Relaxed structures from a DFT study of these cases:
- 1-hexene adsorbed on amorphous Si3N4 with 4.3 NH2 and 4.3 NH per nm²
- the reaction N-H* + BuCHCH2 → N-(BuCHCH2·H)* (BuCHCH2 = 1-hexene) on amorphous Si3N4 with 4.3 NH2 and 4.3 NH per nm²

They can include metastable forms and reference structures, such as a clean host or a free molecule. Learned potentials proposed many of the starting structures, and made any amorphous part.

A slab (H28N46Si31), relaxed in r2SCAN+rVV10 with the first 39 atoms held:
105
Lattice="10.7284 0 0 0.5929 10.8538 0 0 0 30" pbc="T T F"
H 2.188 4.547 6
H 5.754 2.33 6.18
H 10.494 4.26 6.169
H 3.997 7.335 6.398
H 6.981 8.052 6.418
H 3.483 2.948 6.589
H 6.258 10.457 6.727
H 5.228 4.858 6.786
Si 1.007 4.578 6.898
H 1.956 8.568 7.009
H 10.335 1.802 7.178
N 3.734 6.919 7.282
Si 5.192 1.868 7.478
N 3.711 2.662 7.536
N 8.811 6.255 7.483
H 2.967 10.382 7.474
N 5.474 0.144 7.553
H 8.732 0.884 7.606
H 11.187 8.916 7.608
N 0.959 6.191 7.706
Si 7.428 7.49 7.714
N 8.138 0.096 7.828
Si 4.791 5.75 7.882
Si 2.231 7.385 7.867
N 10.335 8.554 8.019
N 1.193 3.546 8.276
Si 10.277 6.88 8.401
N 3.258 10.443 8.433
Si 10.619 2.415 8.501
N 6.178 6.616 8.522
Si 6.696 0.455 8.708
N 6.376 2.136 8.84
Si 2.89 3.427 8.774
Si 9.291 9.658 8.783
Si 8.696 4.95 8.914
N 7.897 8.588 8.904
N 9.094 3.269 8.985
N 3.942 4.813 9.137
N 2.371 7.853 9.543
Si 2.262 0.796 9.616
N 0.541 1.135 9.557
Si 3.484 9.262 9.63
Si 7.498 3.028 9.839
N 9.795 5.969 9.782
N 7.276 4.741 9.897
N 3.08 2.261 9.997
N 4.979 8.627 9.997
Si 6.638 8.92 10.038
Si 6.422 6.2 10.214
N 7.104 10.532 10.345
N 9.649 10.519 10.316
Si 3.922 5.09 10.826
N 3.425 10.561 10.811
Si 10.532 0.266 10.899
Si 1.965 7.063 11.103
N 7.03 7.591 11.1
N 5.011 6.282 11.247
N 2.298 5.337 11.284
Si 10.029 5.747 11.438
N 7.793 2.456 11.458
Si 8.429 10.337 11.509
Si 3.653 2.448 11.625
N 4.639 3.788 11.6
Si 4.703 7.944 11.613
N 0.964 9.676 11.613
N 10.508 4.113 11.788
N 11.108 7.047 11.755
N 3.036 7.987 12.143
N 4.739 1.269 12.251
N 10.499 1.358 12.264
Si 9.446 2.758 12.272
Si 4.374 10.705 12.27
Si 1.427 4.235 12.366
Si 10.637 8.57 12.422
N 8.96 8.859 12.371
Si 6.457 1.771 12.544
H 5.112 4.003 12.474
N 8.736 6.033 12.522
Si 7.916 7.513 12.542
N 2.217 2.701 12.576
N 5.259 9.276 12.588
Si 2.141 9.357 12.841
N 7.388 0.384 12.897
H 8.506 5.303 13.183
Si 1.279 1.388 13.266
N 2.94 10.817 13.327
H 5.773 9.122 13.449
H 7.898 10.684 13.736
N 6.228 2.893 13.821
N 9.086 3.188 13.922
N 0.862 8.789 13.873
N 1.298 4.843 13.996
N 7.027 7.632 14.033
H 0.949 5.793 14.054
H 7.062 3.317 14.211
H 6.38 6.878 14.233
H 9.847 3.749 14.296
H 8.979 2.382 14.529
H 5.517 2.685 14.505
H 2.159 4.789 14.527
H 0.966 8.121 14.621
H 7.618 7.765 14.844
N 0.856 1.659 14.907
H 0.756 2.616 15.213
H 1.429 1.14 15.556

A slab (C6H40N46Si31), relaxed in r2SCAN+rVV10 with the first 39 atoms held:
123
Lattice="10.7284 0 0 0.5929 10.8538 0 0 0 30" pbc="T T F"
H 2.188 4.547 6
H 5.754 2.33 6.18
H 10.494 4.26 6.169
H 3.997 7.335 6.398
H 6.981 8.052 6.418
H 3.483 2.948 6.589
H 6.258 10.457 6.727
H 5.228 4.858 6.786
Si 1.007 4.578 6.898
H 1.956 8.568 7.009
H 10.335 1.802 7.178
N 3.734 6.919 7.282
Si 5.192 1.868 7.478
N 3.711 2.662 7.536
N 8.811 6.255 7.483
H 2.967 10.382 7.474
N 5.474 0.144 7.553
H 8.732 0.884 7.606
H 11.187 8.916 7.608
N 0.959 6.191 7.706
Si 7.428 7.49 7.714
N 8.138 0.096 7.828
Si 4.791 5.75 7.882
Si 2.231 7.385 7.867
N 10.335 8.554 8.019
N 1.193 3.546 8.276
Si 10.277 6.88 8.401
N 3.258 10.443 8.433
Si 10.619 2.415 8.501
N 6.178 6.616 8.522
Si 6.696 0.455 8.708
N 6.376 2.136 8.84
Si 2.89 3.427 8.774
Si 9.291 9.658 8.783
Si 8.696 4.95 8.914
N 7.897 8.588 8.904
N 9.094 3.269 8.985
N 3.942 4.813 9.137
N 2.371 7.853 9.543
Si 2.255 0.794 9.606
N 0.535 1.148 9.563
Si 3.505 9.253 9.66
Si 7.49 3.04 9.838
N 9.803 5.968 9.788
N 7.277 4.753 9.892
N 3.065 2.267 9.997
Si 6.613 8.922 10.039
N 4.98 8.625 10.078
Si 6.405 6.209 10.211
N 7.105 10.535 10.344
N 9.648 10.531 10.302
Si 3.918 5.094 10.803
N 3.398 10.578 10.811
Si 10.521 0.282 10.893
Si 2.009 7.103 11.112
N 4.997 6.271 11.17
N 6.967 7.622 11.178
N 2.311 5.37 11.284
Si 10.067 5.763 11.443
N 7.777 2.486 11.47
Si 8.432 10.318 11.486
Si 3.642 2.458 11.613
N 4.631 3.793 11.596
N 0.958 9.704 11.611
N 10.545 4.134 11.842
N 0.415 7.065 11.764
Si 4.812 7.885 11.832
N 4.729 1.284 12.222
N 3.054 8.057 12.153
N 10.458 1.374 12.272
Si 9.429 2.803 12.268
N 8.985 8.86 12.339
Si 4.343 10.736 12.257
Si 1.482 4.287 12.396
Si 10.655 8.582 12.413
Si 6.43 1.762 12.523
H 5.076 4.031 12.473
N 8.756 6.033 12.507
N 2.221 2.717 12.587
Si 7.948 7.516 12.569
N 5.244 9.373 12.7
Si 2.139 9.399 12.835
N 7.278 0.306 12.861
H 6.192 9.638 12.934
Si 1.252 1.427 13.223
H 8.622 5.316 13.213
N 2.321 0.018 13.318
H 6.34 5.541 13.714
H 4.094 6.271 13.702
N 4.846 6.962 13.73
H 7.621 0.041 13.77
N 6.209 2.78 13.88
N 9.007 3.242 13.904
N 0.851 8.84 13.88
N 1.657 5.019 13.962
H 1.232 5.933 14.062
H 6.881 3.452 14.207
C 6.058 6.397 14.343
C 7.149 7.463 14.267
H 4.511 7.731 14.307
H 8.522 2.52 14.425
H 5.363 2.722 14.421
H 9.865 3.43 14.417
H 0.964 8.163 14.62
H 6.765 8.413 14.645
H 1.402 4.425 14.741
N 0.773 1.879 14.832
H 7.987 7.183 14.915
H 10.736 1.32 15.19
H 1.544 1.78 15.484
H 7.719 4.921 15.607
H 4.92 5.182 15.68
C 5.775 5.865 15.749
C 6.983 5.16 16.385
H 5.451 6.701 16.383
H 6.678 4.195 16.804
H 7.908 6.967 17.108
H 9.673 5.192 17.15
C 7.677 5.963 17.48
C 8.952 5.289 17.967
H 8.747 4.283 18.342
H 6.983 6.105 18.316
H 9.429 5.855 18.77

A slab (C6H40N46Si31), relaxed in r2SCAN+rVV10 with the first 39 atoms held:
123
Lattice="10.7284 0 0 0.5929 10.8538 0 0 0 30" pbc="T T F"
H 2.188 4.547 6
H 5.754 2.33 6.18
H 10.494 4.26 6.169
H 3.997 7.335 6.398
H 6.981 8.052 6.418
H 3.483 2.948 6.589
H 6.258 10.457 6.727
H 5.228 4.858 6.786
Si 1.007 4.578 6.898
H 1.956 8.568 7.009
H 10.335 1.802 7.178
N 3.734 6.919 7.282
Si 5.192 1.868 7.478
N 3.711 2.662 7.536
N 8.811 6.255 7.483
H 2.967 10.382 7.474
N 5.474 0.144 7.553
H 8.732 0.884 7.606
H 11.187 8.916 7.608
N 0.959 6.191 7.706
Si 7.428 7.49 7.714
N 8.138 0.096 7.828
Si 4.791 5.75 7.882
Si 2.231 7.385 7.867
N 10.335 8.554 8.019
N 1.193 3.546 8.276
Si 10.277 6.88 8.401
N 3.258 10.443 8.433
Si 10.619 2.415 8.501
N 6.178 6.616 8.522
Si 6.696 0.455 8.708
N 6.376 2.136 8.84
Si 2.89 3.427 8.774
Si 9.291 9.658 8.783
Si 8.696 4.95 8.914
N 7.897 8.588 8.904
N 9.094 3.269 8.985
N 3.942 4.813 9.137
N 2.371 7.853 9.543
Si 2.256 0.794 9.606
N 0.536 1.149 9.562
Si 3.506 9.253 9.659
Si 7.49 3.04 9.838
N 9.802 5.968 9.789
N 7.277 4.753 9.892
N 3.066 2.268 9.998
Si 6.613 8.922 10.04
N 4.98 8.625 10.077
Si 6.406 6.21 10.212
N 7.105 10.535 10.344
N 9.649 10.534 10.3
Si 3.918 5.094 10.803
N 3.398 10.577 10.81
Si 10.521 0.284 10.892
Si 2.01 7.103 11.112
N 4.997 6.27 11.17
N 6.966 7.622 11.179
N 2.312 5.369 11.285
Si 10.065 5.764 11.445
N 7.775 2.486 11.47
Si 8.432 10.319 11.484
Si 3.641 2.458 11.615
N 4.632 3.793 11.597
N 0.96 9.704 11.609
N 10.543 4.135 11.844
N 0.416 7.065 11.763
Si 4.813 7.884 11.833
N 4.726 1.283 12.221
N 3.055 8.056 12.154
N 10.456 1.375 12.271
Si 9.427 2.803 12.269
N 8.988 8.862 12.334
Si 4.341 10.735 12.257
Si 1.481 4.288 12.398
Si 10.656 8.583 12.411
Si 6.428 1.759 12.523
H 5.07 4.04 12.474
N 8.756 6.037 12.511
N 2.22 2.718 12.589
Si 7.95 7.522 12.57
N 5.242 9.373 12.7
Si 2.139 9.399 12.835
N 7.273 0.303 12.86
H 6.191 9.64 12.932
Si 1.251 1.427 13.223
H 8.63 5.325 13.224
N 2.321 0.018 13.318
H 6.366 5.557 13.716
H 4.108 6.261 13.702
N 4.853 6.959 13.73
H 7.632 0.053 13.767
N 6.215 2.756 13.898
N 8.999 3.24 13.903
N 0.851 8.842 13.878
N 1.655 5.024 13.962
H 1.24 5.943 14.052
H 6.851 3.483 14.176
C 6.072 6.408 14.345
C 7.15 7.486 14.267
H 4.509 7.724 14.307
H 8.494 2.525 14.415
H 5.334 2.753 14.385
H 9.855 3.413 14.425
H 0.962 8.164 14.619
H 6.752 8.438 14.627
H 1.383 4.441 14.744
N 0.765 1.874 14.831
H 7.986 7.227 14.926
H 10.735 1.301 15.183
H 1.533 1.784 15.486
H 7.615 4.71 15.669
H 4.998 5.116 15.665
C 5.793 5.869 15.747
C 7.017 5.248 16.416
H 5.39 6.676 16.373
H 7.672 6.037 16.8
H 6.021 3.499 17.161
H 8.487 3.123 17.451
C 6.668 4.294 17.55
C 7.904 3.678 18.191
H 6.078 4.824 18.306
H 8.555 4.449 18.608
H 7.643 2.99 18.996
